Relaxed structures from a DFT study of these cases:
- rutile TiO2 with 1 Be for Ti and 1 O vacancy in 8 formula units; lowest arrangement found, stress-free
- anatase TiO2 with 1 Be for Ti and 1 O vacancy in 8 formula units; lowest arrangement found, stress-free
- α-PbO2-type TiO2 with 1 Be for Ti and 1 O vacancy in 8 formula units; lowest arrangement found, stress-free
- brookite TiO2 with 1 Be for Ti and 1 O vacancy in 8 formula units; lowest arrangement found, stress-free

They can include metastable forms, forms that only their symmetry keeps from distorting, and reference structures, such as a clean host or a free molecule. Many lattices were held, and may come from another functional. Learned potentials proposed many of the starting structures, and made any amorphous part.

A crystal, started in the rutile structure (1 Be, 15 O and 7 Ti atoms), loosely relaxed in PBEsol with the lattice free:
23
Lattice="4.8139 4.7194 -0.0529 4.6017 -4.5075 0.049 -4.7053 -0.0402 -5.8284" pbc="T T T"
O 3.307 -1.096 -5.76
Ti 0.166 4.558 -5.791
Ti 2.401 -2.196 -4.702
O -0.762 0.98 -4.507
O 0.959 -0.822 -4.423
O 1.056 3.716 -4.399
O 3.861 1.087 -4.317
Ti 2.365 2.291 -4.003
O 3.388 3.479 -3.096
O 1.476 -3.267 -2.972
Ti -0.041 -0.123 -2.991
O 3.203 -1.253 -2.943
Ti 4.554 0.091 -2.807
O 1.448 1.416 -2.795
Ti 2.248 -2.337 -1.745
O 0.909 -0.934 -1.472
O 3.949 -3.359 -1.425
Be 5.442 -2.512 -1.353
O 4.09 1.131 -1.42
O 5.384 -0.925 -1.343
Ti 5.131 0.46 -0.045
O 1.427 1.379 -0.038
O 6.512 1.687 -0.021

A crystal, started in the rutile structure (1 Be, 15 O and 7 Ti atoms), relaxed in PBEsol with the lattice free:
23
Lattice="4.6914 4.7183 0.0397 4.5413 -4.5683 0.0067 -4.6462 -0.0962 -5.8696" pbc="T T T"
O 1.46 -3.067 -5.78
Ti 0.064 0.042 -5.805
Ti 2.327 2.453 -4.585
O 0.865 -0.78 -4.375
O -0.957 0.906 -4.376
O 3.677 0.972 -4.416
O 0.932 3.831 -4.43
Be 2.129 -3.168 -4.336
O 1.347 -3.218 -2.984
Ti -0.071 -0.118 -2.968
Ti 4.48 0.056 -2.893
O 1.362 1.452 -2.941
O 3.218 3.284 -2.932
O 3.243 -1.262 -2.766
Ti 2.22 -2.276 -1.667
Ti 2.221 2.289 -1.682
O 3.626 -3.649 -1.404
O 0.819 -0.868 -1.402
O 5.559 -0.765 -1.418
O 3.73 1.093 -1.433
Ti 4.767 -4.207 -0.01
O 3.218 -1.291 -0.004
O 6.035 1.584 0.011

A crystal, started in the rutile structure (1 Be, 15 O and 7 Ti atoms), relaxed in r2SCAN+rVV10 with the lattice free:
23
Lattice="4.6742 4.6989 0.037 4.5371 -4.5619 0.0053 -4.6328 -0.0888 -5.8858" pbc="T T T"
O 1.463 -3.067 -5.795
Ti 0.063 0.039 -5.819
Ti 2.319 2.439 -4.594
Be 2.14 -3.147 -4.354
O 0.868 -0.779 -4.389
O -0.949 0.919 -4.391
O 3.665 0.962 -4.432
O 0.913 3.805 -4.446
O 1.357 -3.211 -3.009
Ti -0.065 -0.108 -2.98
Ti 4.474 0.047 -2.903
O 1.362 1.449 -2.941
O 3.206 3.277 -2.95
O 3.234 -1.262 -2.779
Ti 2.215 -2.277 -1.671
Ti 2.222 2.285 -1.678
O 3.62 -3.649 -1.409
O 0.814 -0.872 -1.411
O 5.554 -0.768 -1.422
O 3.726 1.091 -1.441
Ti 4.755 -4.213 -0.009
O 3.207 -1.291 -0.006
O 6.019 1.569 0.005

A crystal, started in the rutile structure (1 Be, 15 O and 7 Ti atoms), relaxed in LDA with the lattice free:
23
Lattice="4.6347 4.655 0.0302 4.5003 -4.5209 0.0064 -4.5911 -0.0825 -5.8248" pbc="T T T"
Ti 0.052 0.034 -5.764
O 1.466 -3.013 -5.733
Ti 2.296 2.415 -4.55
O 3.64 0.964 -4.391
O 0.911 3.773 -4.407
Be 2.128 -3.068 -4.293
O 0.862 -0.787 -4.346
O -0.942 0.907 -4.342
O 1.334 -3.189 -2.964
Ti -0.055 -0.105 -2.947
Ti 4.446 0.056 -2.881
O 1.348 1.427 -2.936
O 3.179 3.245 -2.92
O 3.206 -1.259 -2.768
Ti 2.198 2.262 -1.67
Ti 2.205 -2.25 -1.646
O 3.598 -3.61 -1.394
O 0.818 -0.859 -1.387
O 5.5 -0.77 -1.419
O 3.688 1.074 -1.426
Ti 4.729 -4.164 -0.006
O 3.181 -1.281 -0.018
O 5.966 1.544 0.001

A crystal, started in the columbite structure (1 Be, 15 O and 7 Ti atoms), relaxed in PBEsol with the lattice free:
23
Lattice="0.1595 -0.0237 4.9479 4.5286 5.4495 0.121 -4.6154 5.5212 -0.1742" pbc="T T T"
O -1.273 2.076 0.265
O -1.079 4.868 0.435
O 3.542 4.778 0.608
Ti -0.022 0.961 1.039
Ti -2.341 3.67 1.235
Ti 0.235 6.082 1.414
O 1.315 1.951 1.859
O -3.498 4.809 1.962
Be 2.813 4.592 2.066
O 1.195 4.779 2.146
O 1.276 7.51 2.12
O -1.21 3.364 2.804
O -0.996 6.175 2.807
O 3.442 5.964 2.855
O -1.216 8.92 2.851
Ti -2.427 7.415 3.182
Ti 2.337 7.246 3.744
Ti 0.053 4.435 3.795
Ti 0.077 9.923 3.813
O 1.192 3.223 4.318
O -3.471 6.114 4.26
O 1.095 6.095 4.562
O 1.268 8.785 4.627

A crystal, started in the columbite structure (1 Be, 15 O and 7 Ti atoms), loosely relaxed in r2SCAN+rVV10 with the lattice free:
23
Lattice="0.1509 -0.0191 4.9455 4.5344 5.4517 0.1181 -4.5966 5.5027 -0.1617" pbc="T T T"
O -1.262 2.074 0.274
O -1.076 4.87 0.435
O 3.532 4.782 0.596
Ti -0.006 0.954 1.051
Ti -2.327 3.665 1.238
Ti 0.241 6.09 1.415
O 1.314 1.966 1.867
Be 2.803 4.58 2.043
O -3.486 4.807 1.964
O 1.194 4.778 2.142
O 1.282 7.51 2.126
O -1.2 3.351 2.807
O -0.987 6.158 2.82
O -1.197 8.902 2.841
O 3.445 5.958 2.854
Ti -2.408 7.401 3.204
Ti 0.061 4.431 3.798
Ti 2.348 7.239 3.752
Ti 0.079 9.914 3.813
O 1.203 3.228 4.338
O -3.455 6.094 4.278
O 1.106 6.085 4.566
O 1.272 8.773 4.626

A crystal, started in the columbite structure (1 Be, 15 O and 7 Ti atoms), loosely relaxed in LDA with the lattice free:
23
Lattice="0.1499 -0.0146 4.9022 4.5065 5.3979 0.1217 -4.557 5.4387 -0.1558" pbc="T T T"
O -1.251 2.051 0.278
O -1.062 4.822 0.443
O 3.512 4.722 0.592
Ti 0.004 0.933 1.053
Ti -2.307 3.616 1.224
Ti 0.244 6.022 1.406
O 1.304 1.953 1.845
O -3.468 4.763 1.936
Be 2.792 4.537 2.032
O 1.195 4.723 2.131
O 1.281 7.432 2.111
O -1.19 3.322 2.786
O 3.424 5.892 2.835
O -0.968 6.084 2.812
O -1.176 8.798 2.826
Ti -2.383 7.32 3.185
Ti 2.341 7.18 3.73
Ti 0.058 4.399 3.769
Ti 0.082 9.818 3.783
O -3.428 6.03 4.237
O 1.202 3.196 4.3
O 1.1 6.027 4.53
O 1.283 8.69 4.59

A crystal, started in the brookite structure (1 Be, 15 O and 7 Ti atoms), loosely relaxed in PBEsol with the lattice free:
23
Lattice="-0.2329 0.0432 5.1258 -0.0213 5.4812 0.0457 -9.2553 0.0356 0.4174" pbc="T T T"
O -4.526 2.761 0.583
Ti -1.269 5.034 0.626
O -7.174 2.252 0.698
O -6.732 4.932 0.754
Be -3.552 1.655 1.173
O -9.169 0.895 1.38
O -0.312 3.54 1.53
O -4.52 0.581 1.955
O -2.258 4.804 2.229
Ti -8.183 2.401 2.278
Ti -6.093 5.248 2.521
O -2.665 1.975 2.569
Ti -1.502 3.239 3.141
O -6.853 3.51 3.15
O -7.211 0.897 3.285
Ti -3.334 0.179 3.491
O -9.307 2.097 3.931
O -4.983 4.875 4.045
O -0.222 4.804 4.19
O -2.53 4.046 4.515
Ti -8.369 0.736 4.901
Ti -6.135 3.525 4.981
O -2.798 0.955 5.139

A crystal, started in the brookite structure (1 Be, 15 O and 7 Ti atoms), loosely relaxed in PBEsol with the lattice free:
23
Lattice="-0.0656 0.0111 5.1021 -0.1218 5.3851 0.0115 -9.0814 0.2047 0.117" pbc="T T T"
O -6.78 4.794 0.231
Ti -1.204 4.993 0.668
Ti -3.421 2.299 0.801
O -4.74 3.557 1.024
O -0.234 0.919 1.518
O -4.513 0.895 1.665
Ti -7.91 2.22 1.736
O -0.156 3.476 1.844
Ti -5.961 4.989 1.929
O -2.337 4.856 2.421
O -2.506 2.182 2.49
O -7.077 0.718 2.805
O -6.776 3.371 2.802
Ti -1.38 3.615 3.218
Ti -3.5 0.712 3.354
O -4.824 4.662 3.569
O -4.59 1.967 4.255
O -0.172 4.884 4.285
Be -7.603 0.431 4.358
Ti -5.872 3.343 4.46
O -2.524 0.681 4.984
O -2.153 3.348 4.982
O -7.331 1.997 5.16

A crystal, started in the brookite structure (1 Be, 15 O and 7 Ti atoms), loosely relaxed in PBEsol with the lattice free:
23
Lattice="0.0498 -0.0143 5.16 0.3619 5.4184 -0.0148 -9.3046 -0.6112 -0.0898" pbc="T T T"
O -7.018 1.707 0.093
O -6.512 4.418 0.114
Ti -3.685 1.375 0.712
O -4.543 3.023 0.87
O 0.095 1.275 0.968
Ti -0.764 5.287 0.984
O -4.722 0.281 1.635
O -8.806 3.444 1.619
Ti -7.916 1.817 1.748
Ti -5.705 4.336 1.77
O -2.329 1.181 1.95
O -1.704 4.245 2.541
O -7.221 0.163 2.687
O -6.501 2.823 2.698
Ti -3.409 -0.106 3.209
Be -0.25 3.874 3.216
O -9.051 1.743 3.443
O -4.456 4.112 3.448
O -4.334 1.457 4.073
Ti -8.212 0.34 4.313
O 0.211 4.961 4.348
Ti -5.587 2.87 4.36
O -2.581 -0.06 4.944

A crystal, started in the brookite structure (1 Be, 15 O and 7 Ti atoms), relaxed in PBEsol with the lattice free:
23
Lattice="-0.0257 0.0223 5.0615 -0.021 5.4507 0.0234 -9.1822 0.035 0.045" pbc="T T T"
O -6.729 4.874 0.174
O -7.039 2.235 0.33
Ti -1.03 5.037 0.643
Ti -3.344 2.267 0.741
O -4.703 3.566 1.031
O -0.07 0.913 1.244
O -4.538 0.875 1.61
Ti -7.916 2.147 1.816
O -0.152 3.475 1.788
Ti -5.859 5.034 1.798
O -2.228 4.924 2.335
O -2.482 2.148 2.413
O -7.133 0.674 2.776
O -6.964 3.599 2.947
Ti -1.414 3.581 3.145
Ti -3.525 0.614 3.3
O -4.722 4.679 3.503
Be -7.69 4.971 3.853
O -4.53 1.968 4.172
O -0.053 4.64 4.169
Ti -5.776 3.31 4.472
O -2.462 0.667 4.893
O -2.15 3.379 4.906

A crystal, started in the brookite structure (1 Be, 15 O and 7 Ti atoms), loosely relaxed in r2SCAN+rVV10 with the lattice free:
23
Lattice="-0.0259 0.0255 5.0625 -0.022 5.448 0.0268 -9.1748 0.0367 0.0454" pbc="T T T"
O -6.731 4.866 0.177
O -7.047 2.22 0.313
Ti -3.344 2.267 0.742
Ti -1.028 5.039 0.65
O -4.701 3.566 1.028
O -0.08 0.919 1.263
O -4.536 0.879 1.615
Ti -7.909 2.152 1.812
O -0.143 3.486 1.786
Ti -5.856 5.028 1.802
O -2.23 4.907 2.341
O -2.472 2.143 2.413
O -7.123 0.679 2.781
O -6.942 3.589 2.933
Ti -1.407 3.57 3.151
Ti -3.521 0.61 3.301
O -4.716 4.673 3.508
Be -7.695 5.018 3.88
O -4.528 1.964 4.176
O -0.052 4.659 4.169
Ti -5.783 3.303 4.466
O -2.458 0.675 4.895
O -2.146 3.388 4.911

A crystal, started in the brookite structure (1 Be, 15 O and 7 Ti atoms), loosely relaxed in LDA with the lattice free:
23
Lattice="-0.0289 0.02 5.0164 -0.0198 5.3953 0.0209 -9.107 0.0328 0.0508" pbc="T T T"
O -6.68 4.825 0.171
O -6.983 2.197 0.313
Ti -1.017 4.973 0.644
Ti -3.323 2.237 0.74
O -4.67 3.53 1.027
O -0.076 0.91 1.251
O -4.5 0.87 1.596
Ti -7.85 2.13 1.801
O -0.149 3.452 1.757
Ti -5.814 4.982 1.785
O -2.216 4.866 2.309
O -2.449 2.114 2.398
O -7.071 0.675 2.761
O -6.915 3.567 2.914
Ti -1.399 3.536 3.122
Ti -3.488 0.6 3.274
O -4.689 4.625 3.471
Be -7.629 4.931 3.823
O -4.49 1.947 4.134
O -0.05 4.593 4.125
Ti -5.738 3.27 4.429
O -2.447 0.656 4.861
O -2.134 3.346 4.865
